Relaxed structures from a DFT study of atomic N adsorbed on hydroxylated monoclinic HfO2(-111), with 2.3 terminal OH, 2.3 bridging OH and 2.3 H2O per nm²

They can include metastable forms and reference structures, such as a clean host or a free molecule. Learned potentials proposed many of the starting structures, and made any amorphous part.

A slab (H24Hf36NO84, net moment 1 μB), relaxed in r2SCAN+rVV10 with the first 54 atoms held:
145
Lattice="11.8704 0 0 -4.9449 11.0328 0 0 0 28" pbc="T T F"
H 5.781 0.335 5.001
H 0.175 4.016 5.002
H 6.436 7.677 5
H 2.74 1.61 5.149
H 3.403 8.965 5.148
O 3.085 2.509 5.249
H 2.27 3.106 5.204
H 9.008 5.277 5.155
O -2.521 6.178 5.25
H 8.532 6.772 5.204
O 3.746 9.864 5.249
H 2.93 10.46 5.204
O 6.57 0.337 5.549
O 0.965 4.016 5.55
O 7.226 7.679 5.548
H 7.351 2.435 5.778
H 1.745 6.111 5.779
H -3.86 9.795 5.774
O 7.866 3.129 6.224
O 2.26 6.805 6.224
O -3.345 10.486 6.223
O 10.631 0.476 6.784
O 5.026 4.154 6.785
O -0.58 7.831 6.784
O 4.208 0.469 6.934
O -1.397 4.146 6.936
O 4.867 7.824 6.936
Hf 9.511 2.274 7.338
Hf 3.906 5.952 7.338
Hf -1.699 9.63 7.337
Hf 3.778 2.548 7.42
Hf -1.828 6.225 7.42
Hf 4.438 9.903 7.42
O 8.237 0.675 7.487
O 2.632 4.353 7.487
O -2.974 8.031 7.483
Hf 6.253 0.118 7.598
O 1.75 1.951 7.561
Hf 0.649 3.796 7.598
O 8.016 5.628 7.565
Hf 6.913 7.473 7.598
O 2.41 9.307 7.561
Hf 0.501 0.396 7.899
Hf 6.766 4.074 7.9
Hf 1.161 7.751 7.899
O 5.815 2.093 8.199
O 0.21 5.771 8.199
O 6.476 9.449 8.198
O -0.583 2.231 8.48
O 5.682 5.909 8.48
O 0.077 9.586 8.479
O 8.479 3.11 8.806
O 2.873 6.789 8.806
O -2.731 10.466 8.805
O 3.745 2.847 9.458
O -1.877 6.511 9.46
O 4.4 10.212 9.46
O 6.624 0.173 9.85
O 1.013 3.835 9.837
O 7.272 7.518 9.835
O 0.202 0.286 10.021
O 6.467 3.968 10.019
O 0.865 7.646 10.021
Hf 5.466 2 10.365
Hf -0.152 5.674 10.366
Hf 6.12 9.346 10.358
O 4.213 0.411 10.604
Hf -0.254 2.284 10.62
O -1.39 4.086 10.63
Hf 5.991 5.97 10.604
O 4.855 7.769 10.597
Hf 0.397 9.649 10.615
O 9.649 1.691 10.831
Hf 8.522 3.495 10.821
O 4.031 5.356 10.809
Hf 2.897 7.157 10.81
O -1.562 9.034 10.8
Hf -2.696 10.83 10.803
Hf 8.397 0.107 11.046
Hf 2.783 3.77 11.035
Hf -2.818 7.455 11.041
O 1.796 1.791 11.37
O 8.011 5.485 11.39
O 2.431 9.161 11.391
O 7.252 1.966 11.592
O 1.611 5.604 11.581
O -3.979 9.288 11.57
O 4.502 2.914 11.943
O -1.087 6.626 11.937
O 5.169 10.273 11.94
O -0.218 2.561 12.634
O 5.977 6.331 12.622
O 0.404 9.979 12.634
O 3.194 7.211 12.937
O -2.366 10.882 12.934
O 8.874 3.636 13.033
O 2.405 3.652 13.181
O -3.172 7.35 13.179
O 3.078 11.028 13.189
Hf 1.511 1.657 13.504
Hf 7.65 5.395 13.511
Hf 2.142 9.056 13.513
Hf 7.606 1.982 13.821
O 6.468 3.809 13.82
Hf 1.937 5.615 13.801
Hf -3.627 9.308 13.811
O 0.245 0.108 13.876
O 5.629 1.408 13.918
O -0.111 5.091 13.934
O 0.908 7.489 13.888
O 6.259 8.739 13.896
Hf 4.454 3.223 13.976
Hf -1.113 6.986 13.981
Hf 5.132 10.55 13.973
Hf 4.946 7.178 14.101
Hf -0.601 10.862 14.103
Hf -1.212 3.363 14.172
O 9.647 1.544 14.463
O 3.985 5.288 14.455
O -1.581 9.004 14.501
O 3.242 1.609 14.634
O 3.867 8.968 14.638
N 9.315 5.578 14.902
O 0.474 2.579 15.202
O 6.539 6.308 15.217
O 1.046 9.994 15.201
O 9.598 4.489 15.628
H 0.956 3.298 15.653
H 7.088 6.975 15.666
H 1.568 10.672 15.661
O 1.635 5.291 15.833
O -3.957 9.008 15.847
O 7.283 1.793 15.859
O 5.157 3.286 16.14
H 5.978 2.692 16.186
H 5.498 4.186 16.241
H 0.331 6.308 16.229
O -0.403 6.985 16.178
H 6.613 9.925 16.202
O 5.803 10.528 16.162
H 11.094 0.384 16.319
H 0.042 7.84 16.266
H 8.061 1.899 16.414
H 2.436 5.277 16.365
H -3.169 8.988 16.398

A slab (H24Hf36NO84, net moment 1 μB), relaxed in r2SCAN+rVV10 with the first 54 atoms held:
145
Lattice="11.8704 0 0 -4.9449 11.0328 0 0 0 28" pbc="T T F"
H 5.781 0.335 5.001
H 0.175 4.016 5.002
H 6.436 7.677 5
H 2.74 1.61 5.149
H 3.403 8.965 5.148
O 3.085 2.509 5.249
H 2.27 3.106 5.204
H 9.008 5.277 5.155
O -2.521 6.178 5.25
H 8.532 6.772 5.204
O 3.746 9.864 5.249
H 2.93 10.46 5.204
O 6.57 0.337 5.549
O 0.965 4.016 5.55
O 7.226 7.679 5.548
H 7.351 2.435 5.778
H 1.745 6.111 5.779
H -3.86 9.795 5.774
O 7.866 3.129 6.224
O 2.26 6.805 6.224
O -3.345 10.486 6.223
O 10.631 0.476 6.784
O 5.026 4.154 6.785
O -0.58 7.831 6.784
O 4.208 0.469 6.934
O -1.397 4.146 6.936
O 4.867 7.824 6.936
Hf 9.511 2.274 7.338
Hf 3.906 5.952 7.338
Hf -1.699 9.63 7.337
Hf 3.778 2.548 7.42
Hf -1.828 6.225 7.42
Hf 4.438 9.903 7.42
O 8.237 0.675 7.487
O 2.632 4.353 7.487
O -2.974 8.031 7.483
Hf 6.253 0.118 7.598
O 1.75 1.951 7.561
Hf 0.649 3.796 7.598
O 8.016 5.628 7.565
Hf 6.913 7.473 7.598
O 2.41 9.307 7.561
Hf 0.501 0.396 7.899
Hf 6.766 4.074 7.9
Hf 1.161 7.751 7.899
O 5.815 2.093 8.199
O 0.21 5.771 8.199
O 6.476 9.449 8.198
O -0.583 2.231 8.48
O 5.682 5.909 8.48
O 0.077 9.586 8.479
O 8.479 3.11 8.806
O 2.873 6.789 8.806
O -2.731 10.466 8.805
O 3.738 2.845 9.459
O -1.868 6.528 9.454
O 4.397 10.197 9.46
O 6.622 0.151 9.837
O 1.017 3.838 9.84
O 7.27 7.518 9.841
O 0.208 0.297 10.021
O 6.468 3.97 10.025
O 0.869 7.647 10.023
Hf 5.47 1.985 10.35
Hf -0.15 5.673 10.355
Hf 6.12 9.351 10.36
O 4.209 0.408 10.598
Hf -0.265 2.295 10.614
O -1.402 4.093 10.6
Hf 5.999 5.971 10.646
O 4.865 7.768 10.634
Hf 0.396 9.641 10.617
O 9.647 1.685 10.812
Hf 8.504 3.487 10.807
O 4.037 5.354 10.816
Hf 2.91 7.155 10.82
O -1.564 9.04 10.807
Hf -2.699 10.841 10.807
Hf 8.394 0.105 11.039
Hf 2.794 3.772 11.04
Hf -2.823 7.462 11.031
O 1.776 1.809 11.405
O 8.039 5.488 11.391
O 2.442 9.148 11.41
O 7.23 1.936 11.566
O 1.62 5.613 11.573
O -3.982 9.298 11.566
O 4.517 2.893 11.934
O -1.097 6.612 11.928
O 5.177 10.29 11.938
O -0.242 2.657 12.625
O 0.415 9.99 12.629
O 5.987 6.271 12.662
O 8.828 3.531 12.936
O -2.371 10.883 12.932
O 3.225 7.189 13
O 8.036 0.015 13.181
O 2.488 3.701 13.206
O -3.171 7.37 13.174
Hf 1.479 1.708 13.521
Hf 7.725 5.377 13.518
Hf 2.148 9.053 13.527
O 0.243 0.166 13.839
Hf 7.609 1.969 13.818
O -0.02 5.098 13.845
Hf 1.906 5.655 13.786
O 0.869 7.504 13.849
Hf -3.613 9.335 13.802
O 5.623 1.37 13.918
O 6.494 3.792 13.876
O 6.281 8.821 13.936
Hf 4.507 3.107 13.968
Hf -1.166 6.91 13.961
Hf 5.134 10.617 13.968
Hf -1.285 3.503 14.089
Hf -0.619 10.811 14.102
Hf 5.014 7.264 14.173
O 9.644 1.636 14.484
O -1.573 8.967 14.488
O 3.222 1.573 14.626
O 4.063 5.22 14.563
O 9.493 5.298 14.616
O 3.885 9.049 14.617
O 6.789 6.387 15.128
O 0.394 2.681 15.183
O 1.047 9.981 15.202
H 0.907 3.381 15.627
H 7.285 7.026 15.66
H 1.559 10.67 15.657
O 1.629 5.343 15.815
N 4.232 5.982 15.752
O 7.287 1.778 15.861
O -3.907 9.167 15.856
O -0.469 6.892 16.139
O 5.823 10.652 16.148
O 5.052 3.185 16.166
H 0.331 6.277 16.176
H 6.642 10.064 16.199
H 11.103 0.52 16.264
H 5.943 2.737 16.253
H 2.437 5.448 16.347
H -0.105 7.779 16.27
H 8.076 1.765 16.409
H -3.118 9.173 16.405
H 5.122 4.11 16.46

A slab (H24Hf36NO84, net moment 1 μB), relaxed in r2SCAN+rVV10 with the first 54 atoms held:
145
Lattice="11.8704 0 0 -4.9449 11.0328 0 0 0 28" pbc="T T F"
H 5.781 0.335 5.001
H 0.175 4.016 5.002
H 6.436 7.677 5
H 2.74 1.61 5.149
H 3.403 8.965 5.148
O 3.085 2.509 5.249
H 2.27 3.106 5.204
H 9.008 5.277 5.155
O -2.521 6.178 5.25
H 8.532 6.772 5.204
O 3.746 9.864 5.249
H 2.93 10.46 5.204
O 6.57 0.337 5.549
O 0.965 4.016 5.55
O 7.226 7.679 5.548
H 7.351 2.435 5.778
H 1.745 6.111 5.779
H -3.86 9.795 5.774
O 7.866 3.129 6.224
O 2.26 6.805 6.224
O -3.345 10.486 6.223
O 10.631 0.476 6.784
O 5.026 4.154 6.785
O -0.58 7.831 6.784
O 4.208 0.469 6.934
O -1.397 4.146 6.936
O 4.867 7.824 6.936
Hf 9.511 2.274 7.338
Hf 3.906 5.952 7.338
Hf -1.699 9.63 7.337
Hf 3.778 2.548 7.42
Hf -1.828 6.225 7.42
Hf 4.438 9.903 7.42
O 8.237 0.675 7.487
O 2.632 4.353 7.487
O -2.974 8.031 7.483
Hf 6.253 0.118 7.598
O 1.75 1.951 7.561
Hf 0.649 3.796 7.598
O 8.016 5.628 7.565
Hf 6.913 7.473 7.598
O 2.41 9.307 7.561
Hf 0.501 0.396 7.899
Hf 6.766 4.074 7.9
Hf 1.161 7.751 7.899
O 5.815 2.093 8.199
O 0.21 5.771 8.199
O 6.476 9.449 8.198
O -0.583 2.231 8.48
O 5.682 5.909 8.48
O 0.077 9.586 8.479
O 8.479 3.11 8.806
O 2.873 6.789 8.806
O -2.731 10.466 8.805
O 3.736 2.859 9.466
O -1.863 6.526 9.459
O 4.402 10.208 9.457
O 6.619 0.169 9.844
O 7.282 7.517 9.835
O 1.02 3.838 9.851
O 0.205 0.295 10.022
O 6.473 3.973 10.024
O 0.865 7.647 10.024
Hf 5.437 2.007 10.381
Hf -0.132 5.67 10.361
Hf 6.126 9.347 10.355
O 4.197 0.407 10.58
Hf -0.261 2.298 10.62
O -1.398 4.094 10.6
Hf 6.003 5.971 10.619
O 4.865 7.772 10.592
Hf 0.395 9.655 10.615
O 9.642 1.688 10.816
Hf 8.515 3.497 10.802
O 4.049 5.362 10.832
Hf 2.906 7.162 10.807
O -1.561 9.038 10.826
Hf -2.703 10.842 10.809
Hf 8.394 0.101 11.027
Hf -2.814 7.454 11.036
Hf 2.815 3.765 11.08
O 1.762 1.806 11.408
O 8.037 5.486 11.4
O 2.429 9.168 11.385
O 7.23 1.947 11.584
O 1.636 5.611 11.583
O -3.982 9.292 11.569
O -1.096 6.593 11.939
O 5.17 10.278 11.937
O 4.499 2.877 11.972
O -0.273 2.636 12.642
O 6.029 6.351 12.624
O 0.436 10.054 12.629
O 8.846 3.549 12.939
O 3.229 7.256 12.929
O -2.374 10.89 12.93
O 8.05 0.016 13.193
O 2.425 3.674 13.243
O -3.169 7.365 13.186
Hf 1.49 1.704 13.527
Hf 7.737 5.394 13.533
Hf 2.145 9.059 13.506
Hf 7.574 2 13.73
Hf 1.998 5.66 13.797
O 0.889 7.504 13.812
Hf -3.612 9.33 13.793
O 0.232 0.15 13.86
O 6.491 3.83 13.852
O 0 5.099 13.914
O 6.267 8.792 13.902
Hf -1.137 6.915 13.97
Hf 5.139 10.569 13.966
O 5.66 1.406 14.062
Hf -1.262 3.534 14.103
Hf 4.991 7.191 14.091
Hf -0.617 10.857 14.11
Hf 4.467 3.246 14.158
O 4.024 5.362 14.445
O -1.571 8.988 14.474
O 3.208 1.566 14.636
O 9.577 1.635 14.578
O 9.484 5.316 14.634
O 3.878 8.999 14.641
O 0.364 2.648 15.208
O 6.661 6.368 15.179
O 1.013 9.912 15.213
H 7.174 7.07 15.619
H 0.888 3.329 15.665
O 1.672 5.432 15.843
O -3.942 9.048 15.837
H 1.546 10.486 15.775
N 7.39 2.091 16.001
H 9.131 1.644 16.139
O -0.428 6.965 16.136
H 11.231 0.449 16.228
O 4.823 3.291 16.154
H 0.378 6.358 16.192
H -0.07 7.862 16.217
H 6.628 9.968 16.193
O 5.855 10.618 16.153
H 2.46 5.38 16.392
H -3.158 9.043 16.394
H 6.549 2.373 16.527
H 5.093 4.165 16.453
O 8.405 1.839 16.826

A slab (H24Hf36NO84, net moment 1 μB), relaxed in r2SCAN+rVV10 with the first 54 atoms held:
145
Lattice="11.8704 0 0 -4.9449 11.0328 0 0 0 28" pbc="T T F"
H 5.781 0.335 5.001
H 0.175 4.016 5.002
H 6.436 7.677 5
H 2.74 1.61 5.149
H 3.403 8.965 5.148
O 3.085 2.509 5.249
H 2.27 3.106 5.204
H 9.008 5.277 5.155
O -2.521 6.178 5.25
H 8.532 6.772 5.204
O 3.746 9.864 5.249
H 2.93 10.46 5.204
O 6.57 0.337 5.549
O 0.965 4.016 5.55
O 7.226 7.679 5.548
H 7.351 2.435 5.778
H 1.745 6.111 5.779
H -3.86 9.795 5.774
O 7.866 3.129 6.224
O 2.26 6.805 6.224
O -3.345 10.486 6.223
O 10.631 0.476 6.784
O 5.026 4.154 6.785
O -0.58 7.831 6.784
O 4.208 0.469 6.934
O -1.397 4.146 6.936
O 4.867 7.824 6.936
Hf 9.511 2.274 7.338
Hf 3.906 5.952 7.338
Hf -1.699 9.63 7.337
Hf 3.778 2.548 7.42
Hf -1.828 6.225 7.42
Hf 4.438 9.903 7.42
O 8.237 0.675 7.487
O 2.632 4.353 7.487
O -2.974 8.031 7.483
Hf 6.253 0.118 7.598
O 1.75 1.951 7.561
Hf 0.649 3.796 7.598
O 8.016 5.628 7.565
Hf 6.913 7.473 7.598
O 2.41 9.307 7.561
Hf 0.501 0.396 7.899
Hf 6.766 4.074 7.9
Hf 1.161 7.751 7.899
O 5.815 2.093 8.199
O 0.21 5.771 8.199
O 6.476 9.449 8.198
O -0.583 2.231 8.48
O 5.682 5.909 8.48
O 0.077 9.586 8.479
O 8.479 3.11 8.806
O 2.873 6.789 8.806
O -2.731 10.466 8.805
O 3.738 2.843 9.46
O -1.868 6.526 9.46
O 4.397 10.2 9.462
O 6.618 0.158 9.842
O 1.013 3.839 9.836
O 7.278 7.516 9.839
O 0.203 0.29 10.021
O 6.473 3.97 10.023
O 0.865 7.648 10.021
Hf 5.461 1.995 10.361
Hf -0.142 5.672 10.361
Hf 6.119 9.347 10.361
O 4.208 0.413 10.62
Hf -0.264 2.292 10.615
O -1.4 4.093 10.607
Hf 6.003 5.97 10.62
O 4.866 7.767 10.616
Hf 0.395 9.645 10.618
O 9.645 1.682 10.814
Hf 8.511 3.485 10.812
O 4.043 5.36 10.812
Hf 2.902 7.153 10.813
O -1.567 9.043 10.81
Hf -2.705 10.843 10.808
Hf 8.393 0.099 11.043
Hf 2.785 3.782 11.041
Hf -2.815 7.457 11.04
O 1.766 1.806 11.394
O 8.039 5.482 11.401
O 2.433 9.152 11.402
O 7.235 1.935 11.577
O 1.624 5.615 11.575
O -3.979 9.292 11.573
O 4.52 2.931 11.939
O -1.081 6.622 11.936
O 5.172 10.28 11.945
O -0.255 2.642 12.626
O 6.023 6.32 12.632
O 0.416 9.971 12.637
O 8.833 3.547 12.949
O -2.386 10.903 12.937
O 3.208 7.215 12.955
O 2.436 3.675 13.172
O -3.171 7.352 13.193
O 3.084 11.021 13.196
Hf 1.47 1.711 13.53
Hf 7.748 5.378 13.532
Hf 2.149 9.039 13.524
Hf 7.594 1.963 13.804
Hf -3.619 9.324 13.8
O 0.233 0.14 13.866
O 5.608 1.406 13.896
O 6.506 3.814 13.877
O -0.014 5.096 13.884
Hf 1.975 5.62 13.85
O 6.267 8.768 13.913
Hf 4.469 3.228 13.971
Hf -1.135 6.906 13.976
O 0.905 7.49 13.989
Hf 5.129 10.578 13.98
Hf -1.268 3.495 14.101
Hf 4.99 7.173 14.097
Hf -0.628 10.867 14.073
O 9.632 1.616 14.481
O 4.059 5.298 14.47
O -1.568 8.992 14.463
O 3.221 1.629 14.627
O 3.879 8.979 14.641
O 9.488 5.308 14.662
O 0.389 2.672 15.183
O 6.654 6.339 15.2
O 1.012 10 15.225
H 0.921 3.416 15.571
H 7.166 7.05 15.627
H 1.525 10.703 15.667
O 7.255 1.675 15.848
O 1.727 5.005 15.793
O -3.929 9.061 15.849
H 0.339 8.611 16.143
H 5.949 2.622 16.202
O 5.15 3.235 16.159
N -0.619 6.98 16.25
H 6.627 9.996 16.203
O 5.822 10.601 16.159
H 11.125 0.462 16.262
H 5.516 4.125 16.261
H 2.544 4.936 16.295
H 8.045 1.669 16.396
H -3.131 9.074 16.385
O 0.109 7.932 16.834
H -0.74 6.262 16.963
